Relaxed structures: Cu2HfSe3

In Cu2HfSe3, one Se atom in 12 (next to 3 Cu and 3 Hf) was replaced by P, Cl or I. All runs used one cell of 24 atoms, in which the atoms and the lattice relaxed.

Cu2HfSe3 (P-1), relaxed in r2SCAN:
{"group": "P-1", "cell": {"a": 3.855, "b": 6.841, "c": 9.765, "alpha": 83.29, "beta": 78.63, "gamma": 89.96}, "sites": [["Cu", "2i", 0.0451, 0.1595, 0.9099], ["Cu", "2i", 0.2903, 0.5591, 0.4189], ["Hf", "2i", 0.3523, 0.9527, 0.2952], ["Se", "2i", 0.0853, 0.8325, 0.8305], ["Se", "2i", 0.2461, 0.2153, 0.5081], ["Se", "2i", 0.4164, 0.6453, 0.1677]]}

Cu2HfSe3 (P-1), relaxed in PBEsol:
{"group": "P-1", "cell": {"a": 3.805, "b": 6.733, "c": 9.65, "alpha": 83.53, "beta": 78.65, "gamma": 89.94}, "sites": [["Cu", "2i", 0.0454, 0.1583, 0.9094], ["Cu", "2i", 0.29, 0.5625, 0.4193], ["Hf", "2i", 0.3531, 0.9544, 0.2934], ["Se", "2i", 0.0849, 0.8245, 0.832], ["Se", "2i", 0.2463, 0.2144, 0.508], ["Se", "2i", 0.4176, 0.6398, 0.1657]]}

Cu2HfSe3 (P-1), relaxed in r2SCAN+rVV10:
{"group": "P-1", "cell": {"a": 3.833, "b": 6.766, "c": 9.694, "alpha": 83.82, "beta": 78.62, "gamma": 89.96}, "sites": [["Cu", "2i", 0.0447, 0.1602, 0.9109], ["Cu", "2i", 0.2907, 0.5591, 0.4179], ["Hf", "2i", 0.3527, 0.9534, 0.2943], ["Se", "2i", 0.0857, 0.8284, 0.8299], ["Se", "2i", 0.2458, 0.2151, 0.5088], ["Se", "2i", 0.4175, 0.6412, 0.1654]]}

P substituting for Se (next to 3 Cu and 3 Hf) in Cu2HfSe3 (P-1), 1 in 12, relaxed in r2SCAN:
24
Lattice="0.0043 7.6171 -0.0055 0.7668 -3.8033 -6.764 -9.559 -1.9095 -0.0634" pbc="T T T"
Hf -5.95 -3.865 -6.487
Hf -5.945 0.056 -6.484
Cu -8.057 -1.903 -5.718
Cu -8.095 1.907 -5.714
Se -1.012 -0.013 -5.622
Se -1.021 3.827 -5.624
Se -4.254 -1.903 -5.308
P -4.306 1.904 -5.345
Se -7.457 -3.803 -4.383
Se -7.452 0 -4.385
Cu -5.065 0.182 -3.894
Cu -5.07 3.635 -3.903
Cu -3.417 1.916 -3.258
Cu -3.731 -1.902 -2.973
Se -1.246 1.905 -2.39
Se -1.394 5.703 -2.39
Se -4.552 0.027 -1.523
Se -4.548 3.776 -1.531
Se -7.844 -1.915 -1.188
Se -7.799 1.904 -1.154
Cu -0.761 -0.039 -1.056
Cu -0.723 3.839 -1.051
Hf -2.833 1.908 -0.36
Hf -2.922 5.705 -0.254

P substituting for Se (next to 3 Cu and 3 Hf) in Cu2HfSe3 (P-1), 1 in 12, relaxed in PBEsol:
24
Lattice="0.0088 7.4964 -0.0083 0.7352 -3.74 -6.6641 -9.4518 -1.8849 -0.091" pbc="T T T"
Hf -5.922 -3.803 -6.421
Hf -5.917 0.053 -6.42
Cu -7.975 -1.873 -5.68
Cu -8.012 1.877 -5.676
Se -1.002 -0.009 -5.493
Se -1.011 3.766 -5.495
Se -4.215 -1.874 -5.252
P -4.264 1.872 -5.281
Se -7.411 -3.74 -4.308
Se -7.406 -0.001 -4.312
Cu -5.023 0.14 -3.868
Cu -5.025 3.608 -3.877
Cu -3.44 1.88 -3.149
Cu -3.696 -1.876 -2.923
Se -1.218 1.872 -2.41
Se -1.353 5.611 -2.407
Se -4.504 0.031 -1.512
Se -4.5 3.71 -1.521
Se -7.764 -1.887 -1.251
Se -7.719 1.87 -1.222
Cu -0.759 -0.037 -1.036
Cu -0.723 3.773 -1.035
Hf -2.773 1.879 -0.356
Hf -2.863 5.615 -0.257

P substituting for Se (next to 3 Cu and 3 Hf) in Cu2HfSe3 (P-1), 1 in 12, relaxed in r2SCAN+rVV10:
24
Lattice="0.0056 7.5702 -0.0058 0.7299 -3.7793 -6.6954 -9.4989 -1.8994 -0.1071" pbc="T T T"
Hf -5.952 -3.841 -6.456
Hf -5.946 0.055 -6.454
Cu -8.041 -1.892 -5.7
Cu -8.077 1.895 -5.694
Se -1.034 -0.013 -5.547
Se -1.044 3.803 -5.549
Se -4.258 -1.892 -5.277
P -4.308 1.892 -5.314
Se -7.448 -0.001 -4.352
Se -7.455 -3.779 -4.349
Cu -5.061 0.167 -3.88
Cu -5.067 3.624 -3.888
Cu -3.427 1.903 -3.219
Cu -3.707 -1.891 -2.96
Se -1.231 1.892 -2.405
Se -1.368 5.668 -2.403
Se -4.521 0.028 -1.529
Se -4.516 3.75 -1.538
Se -7.791 -1.903 -1.241
Se -7.747 1.891 -1.208
Cu -0.751 -0.037 -1.055
Cu -0.715 3.812 -1.053
Hf -2.804 1.896 -0.364
Hf -2.891 5.67 -0.262

Cl substituting for Se (next to 3 Cu and 3 Hf) in Cu2HfSe3 (P-1), 1 in 12, relaxed in r2SCAN:
24
Lattice="0.0016 7.655 0.0124 0.8145 -3.8385 -6.8798 -9.5579 -1.9156 -0.0024" pbc="T T T"
Hf -5.914 -3.792 -6.505
Hf -5.927 -0.061 -6.51
Cu -8.037 -1.927 -5.781
Se -0.945 -0.017 -5.801
Cu -7.97 1.907 -5.798
Se -0.912 3.813 -5.796
Se -4.185 -1.925 -5.398
Cl -4.213 1.902 -5.395
Se -7.451 -3.846 -4.443
Se -7.457 -0.006 -4.445
Cu -5.317 -0.447 -3.623
Cu -5.305 4.25 -3.614
Cu -3.425 -1.914 -3.137
Cu -3.765 1.927 -3.041
Se -1.365 1.908 -2.521
Se -1.19 5.745 -2.434
Se -4.532 -0.026 -1.444
Se -4.532 3.85 -1.433
Se -7.738 -1.904 -1.107
Cu -0.67 0.051 -1.139
Se -7.8 1.904 -1.108
Cu -0.718 3.771 -1.139
Hf -2.797 1.902 -0.408
Hf -2.738 5.748 -0.415

Cl substituting for Se (next to 3 Cu and 3 Hf) in Cu2HfSe3 (P-1), 1 in 12, relaxed in PBEsol:
24
Lattice="0.0015 7.5469 0.0193 0.7834 -3.7906 -6.7703 -9.434 -1.8884 -0.0327" pbc="T T T"
Hf -5.865 -3.75 -6.43
Hf -5.876 -0.053 -6.428
Cu -7.936 -1.903 -5.722
Cu -7.88 1.877 -5.74
Se -0.941 -0.033 -5.647
Se -0.914 3.757 -5.639
Se -4.139 -1.901 -5.322
Cl -4.161 1.869 -5.335
Se -7.402 -3.802 -4.361
Se -7.409 -0.005 -4.358
Cu -5.231 -0.359 -3.629
Cu -5.22 4.1 -3.616
Cu -3.427 -1.895 -3.049
Cu -3.737 1.89 -3.008
Se -1.334 1.882 -2.515
Se -1.17 5.663 -2.419
Se -4.477 -0.027 -1.439
Se -4.476 3.795 -1.424
Se -7.647 -1.874 -1.174
Se -7.699 1.883 -1.162
Cu -0.678 0.046 -1.11
Cu -0.717 3.719 -1.103
Hf -2.755 1.873 -0.395
Hf -2.697 5.663 -0.378

Cl substituting for Se (next to 3 Cu and 3 Hf) in Cu2HfSe3 (P-1), 1 in 12, relaxed in r2SCAN+rVV10:
24
Lattice="0.0024 7.6092 0.011 0.7623 -3.8142 -6.7919 -9.4887 -1.905 -0.0658" pbc="T T T"
Hf -5.92 -3.77 -6.475
Hf -5.931 -0.057 -6.477
Cu -8.025 -1.913 -5.759
Cu -7.962 1.897 -5.781
Se -0.987 -0.018 -5.7
Se -0.955 3.794 -5.697
Se -4.196 -1.912 -5.363
Cl -4.215 1.891 -5.364
Se -7.457 -3.825 -4.411
Se -7.465 0 -4.411
Cu -5.316 -0.431 -3.624
Cu -5.302 4.21 -3.617
Cu -3.432 -1.903 -3.105
Cu -3.737 1.915 -3.041
Se -1.338 1.896 -2.528
Se -1.183 5.709 -2.44
Se -4.494 -0.025 -1.466
Se -4.494 3.825 -1.455
Se -7.678 -1.895 -1.179
Se -7.738 1.894 -1.178
Cu -0.664 0.045 -1.135
Cu -0.71 3.751 -1.132
Hf -2.769 1.89 -0.414
Hf -2.719 5.712 -0.409

I substituting for Se (next to 3 Cu and 3 Hf) in Cu2HfSe3 (P-1), 1 in 12, relaxed in r2SCAN:
24
Lattice="-0.002 7.7181 0.0046 0.8529 -3.8635 -6.9585 -9.662 -1.9267 0.0388" pbc="T T T"
Hf -6.005 -3.767 -6.595
Hf -6.009 -0.091 -6.602
Cu -8.097 -1.929 -5.854
Se -0.894 0.019 -5.899
Se -0.85 3.824 -5.892
Cu -8.004 1.927 -5.833
Se -4.232 -1.929 -5.466
I -4.14 1.932 -5.322
Se -7.506 -3.846 -4.512
Se -7.498 -0.017 -4.51
Cu -5.322 -0.366 -3.673
Cu -5.337 4.227 -3.663
Cu -3.484 -1.937 -3.178
Cu -3.847 1.932 -2.8
Se -1.403 1.917 -2.462
Se -1.217 5.798 -2.515
Se -4.586 -0.044 -1.433
Se -4.586 3.904 -1.432
Cu -0.671 0.027 -1.158
Cu -0.747 3.829 -1.175
Se -7.845 -1.917 -1.074
Se -7.932 1.929 -1.142
Hf -2.725 5.802 -0.475
Hf -2.796 1.91 -0.318

I substituting for Se (next to 3 Cu and 3 Hf) in Cu2HfSe3 (P-1), 1 in 12, relaxed in PBEsol:
24
Lattice="-0.0006 7.6071 0.0235 0.8401 -3.8249 -6.8549 -9.5367 -1.9006 0.032" pbc="T T T"
Hf -5.94 -3.737 -6.519
Hf -5.944 -0.095 -6.51
Cu -7.979 -1.916 -5.776
Cu -7.891 1.886 -5.758
Se -0.877 -0.008 -5.724
Se -0.831 3.751 -5.711
Se -4.175 -1.921 -5.375
I -4.085 1.885 -5.261
Se -7.424 -3.816 -4.418
Se -7.422 -0.027 -4.405
Cu -5.199 -0.247 -3.675
Cu -5.206 4.023 -3.656
Cu -3.49 -1.917 -3.077
Cu -3.806 1.905 -2.764
Se -1.196 5.712 -2.48
Se -1.378 1.892 -2.439
Se -4.53 -0.048 -1.407
Se -4.528 3.847 -1.391
Se -7.835 1.908 -1.181
Se -7.759 -1.887 -1.134
Cu -0.684 0.023 -1.115
Cu -0.749 3.77 -1.115
Hf -2.675 5.716 -0.419
Hf -2.764 1.879 -0.284

I substituting for Se (next to 3 Cu and 3 Hf) in Cu2HfSe3 (P-1), 1 in 12, relaxed in r2SCAN+rVV10:
24
Lattice="-0.0015 7.6701 0.005 0.8003 -3.8399 -6.8638 -9.5911 -1.9153 -0.0259" pbc="T T T"
Hf -6.012 -3.748 -6.56
Hf -6.016 -0.088 -6.564
Cu -8.084 -1.918 -5.826
Se -0.936 0.016 -5.788
Cu -7.996 1.915 -5.808
Se -0.892 3.801 -5.782
Se -4.244 -1.918 -5.423
I -4.16 1.919 -5.284
Se -7.51 -3.825 -4.471
Se -7.506 -0.015 -4.467
Cu -5.313 -0.343 -3.676
Cu -5.325 4.183 -3.664
Cu -3.489 -1.922 -3.143
Cu -3.818 1.919 -2.792
Se -1.379 1.905 -2.471
Se -1.205 5.76 -2.523
Se -4.549 -0.049 -1.448
Se -4.549 3.883 -1.446
Se -7.788 -1.906 -1.15
Cu -0.667 0.024 -1.154
Se -7.866 1.917 -1.217
Cu -0.736 3.805 -1.167
Hf -2.697 5.765 -0.47
Hf -2.771 1.898 -0.322
